Relaxed surfaces of MnCu3 (Pm-3m)

Miller indices refer to the conventional cell with roughly a = 3.7 Å. A slab's termination, or an adsorbate's site, needn't be the most stable one. Unless it was free, the lattice is the bulk crystal's, which may come from another functional.

A (111) slab (30 Cu and 10 Mn atoms), relaxed in r2SCAN:
40
Lattice="5.1584 0 0 0 9.0614 0 0 0 22.7619" pbc="T T F"
Mn 0 3.061 7.038
Mn 2.579 7.591 7.038
Cu 1.281 0.797 7.228
Cu 3.877 0.797 7.228
Cu 2.579 3.086 7.228
Cu 1.298 5.328 7.228
Cu 3.86 5.328 7.228
Cu 0 7.616 7.228
Cu 0 1.609 9.276
Mn 2.579 1.592 9.271
Cu 1.276 3.849 9.28
Cu 3.882 3.849 9.28
Mn 0 6.123 9.271
Cu 2.579 6.139 9.276
Cu 1.303 8.38 9.28
Cu 3.855 8.38 9.28
Mn 0 0.126 11.381
Cu 2.579 0.126 11.381
Cu 1.29 2.391 11.381
Cu 3.869 2.391 11.381
Cu 0 4.657 11.381
Mn 2.579 4.657 11.381
Cu 1.29 6.922 11.381
Cu 3.869 6.922 11.381
Cu 1.303 0.933 13.482
Cu 3.855 0.933 13.482
Mn 0 3.19 13.491
Cu 2.579 3.174 13.486
Cu 1.276 5.464 13.482
Cu 3.882 5.464 13.482
Cu 0 7.705 13.486
Mn 2.579 7.721 13.491
Cu 0 1.697 15.534
Cu 1.298 3.985 15.534
Cu 3.86 3.985 15.534
Cu 2.579 6.228 15.534
Cu 1.281 8.516 15.534
Cu 3.877 8.516 15.534
Mn 2.579 1.722 15.724
Mn 0 6.253 15.724

A (100) slab (12 Cu and 4 Mn atoms, net moment 0.4 μB), relaxed in r2SCAN with the first 8 atoms held:
16
Lattice="3.6475 0 0 0 3.6475 0 0 0 27.3172" pbc="T T F"
Cu 1.824 0 10.865
Cu 0 1.824 10.865
Mn 0 0 12.727
Cu 1.824 1.824 12.727
Cu 1.824 0 14.59
Cu 0 1.824 14.59
Mn 0 0 16.452
Cu 1.824 1.824 16.452
Cu 1.824 0 7.219
Cu 0 1.824 7.219
Mn 0 0 8.984
Cu 1.824 1.824 9.024
Cu 1.824 0 18.296
Cu 0 1.824 18.296
Cu 1.824 1.824 19.955
Mn 0 0 20.306

A (221) slab (30 Cu and 10 Mn atoms, net moment 0.2 μB), relaxed in r2SCAN with the first 16 atoms held:
40
Lattice="5.1584 0 0 2.5792 7.8837 0 0 0 25.8569" pbc="T T F"
Cu 1.29 0.494 10.796
Cu 3.869 0.494 10.796
Mn 2.579 6.196 11.405
Cu 5.158 6.196 11.405
Cu 3.869 4.014 12.014
Cu 6.448 4.014 12.014
Cu 2.579 1.832 12.624
Mn 5.158 1.832 12.624
Cu 3.869 7.534 13.233
Cu 6.448 7.534 13.233
Cu 2.579 5.352 13.842
Mn 5.158 5.352 13.842
Cu 1.29 3.17 14.452
Cu 3.869 3.17 14.452
Mn 2.579 0.989 15.061
Cu 5.158 0.989 15.061
Cu 3.82 5.635 7.299
Cu 6.497 5.635 7.299
Mn 5.158 3.496 7.642
Cu 2.579 3.503 7.821
Cu 1.268 1.373 8.412
Cu 3.891 1.373 8.412
Cu 2.579 7.115 8.926
Mn 5.158 7.082 8.899
Cu 3.88 4.869 9.621
Cu 6.437 4.869 9.621
Mn 2.579 2.668 10.189
Cu 5.158 2.708 10.193
Cu 3.856 6.701 15.654
Cu 6.461 6.701 15.654
Mn 2.579 4.506 16.235
Cu 5.158 4.463 16.235
Cu 1.295 2.28 16.912
Cu 3.864 2.28 16.912
Cu 2.579 0.088 17.451
Mn 5.158 0.168 17.636
Cu 3.893 5.835 18.016
Cu 6.423 5.835 18.016
Cu 2.579 3.742 18.525
Mn 5.158 3.644 18.693

A (211) slab (42 Cu and 14 Mn atoms), relaxed in r2SCAN with the first 24 atoms held:
56
Lattice="8.1561 0 0 1.6312 8.1329 0 0 0 23.9924" pbc="T T F"
Mn 6.525 1.963 10.128
Cu 4.894 3.996 10.128
Mn 3.262 6.029 10.128
Cu 1.631 8.063 10.128
Cu 2.447 0.257 10.876
Cu 0.816 2.29 10.876
Cu 7.34 4.323 10.876
Cu 5.709 6.357 10.876
Cu 4.894 0.584 11.623
Mn 3.262 2.617 11.623
Cu 1.631 4.651 11.623
Mn 8.156 6.684 11.623
Cu 7.34 0.911 12.37
Cu 5.709 2.945 12.37
Cu 4.078 4.978 12.37
Cu 2.447 7.011 12.37
Cu 1.631 1.239 13.117
Mn 8.156 3.272 13.117
Cu 6.525 5.305 13.117
Mn 4.894 7.338 13.117
Cu 4.078 1.566 13.864
Cu 2.447 3.599 13.864
Cu 8.972 5.632 13.864
Cu 7.34 7.665 13.864
Mn 4.87 0.628 7.158
Mn 1.607 4.694 7.158
Cu 3.445 2.831 7.374
Cu 8.338 6.898 7.374
Cu 7.344 1.017 7.947
Cu 5.761 2.999 7.947
Cu 4.081 5.084 7.947
Cu 2.498 7.065 7.947
Mn 1.667 1.329 8.453
Mn 6.561 5.395 8.453
Cu 8.148 3.32 8.671
Cu 4.885 7.386 8.671
Cu 4.057 1.593 9.414
Cu 2.402 3.658 9.423
Cu 8.95 5.659 9.414
Cu 7.296 7.725 9.423
Cu 6.55 1.909 14.591
Mn 4.909 3.938 14.565
Cu 3.288 5.975 14.591
Mn 1.646 8.005 14.565
Cu 2.459 0.246 15.369
Cu 0.86 2.241 15.372
Cu 7.353 4.312 15.369
Cu 5.753 6.307 15.372
Cu 3.281 2.572 16.041
Cu 8.174 6.638 16.041
Mn 4.893 0.514 16.194
Mn 1.631 4.581 16.194
Cu 7.394 0.85 16.682
Cu 5.729 2.921 16.673
Cu 4.132 4.916 16.682
Cu 2.467 6.988 16.673
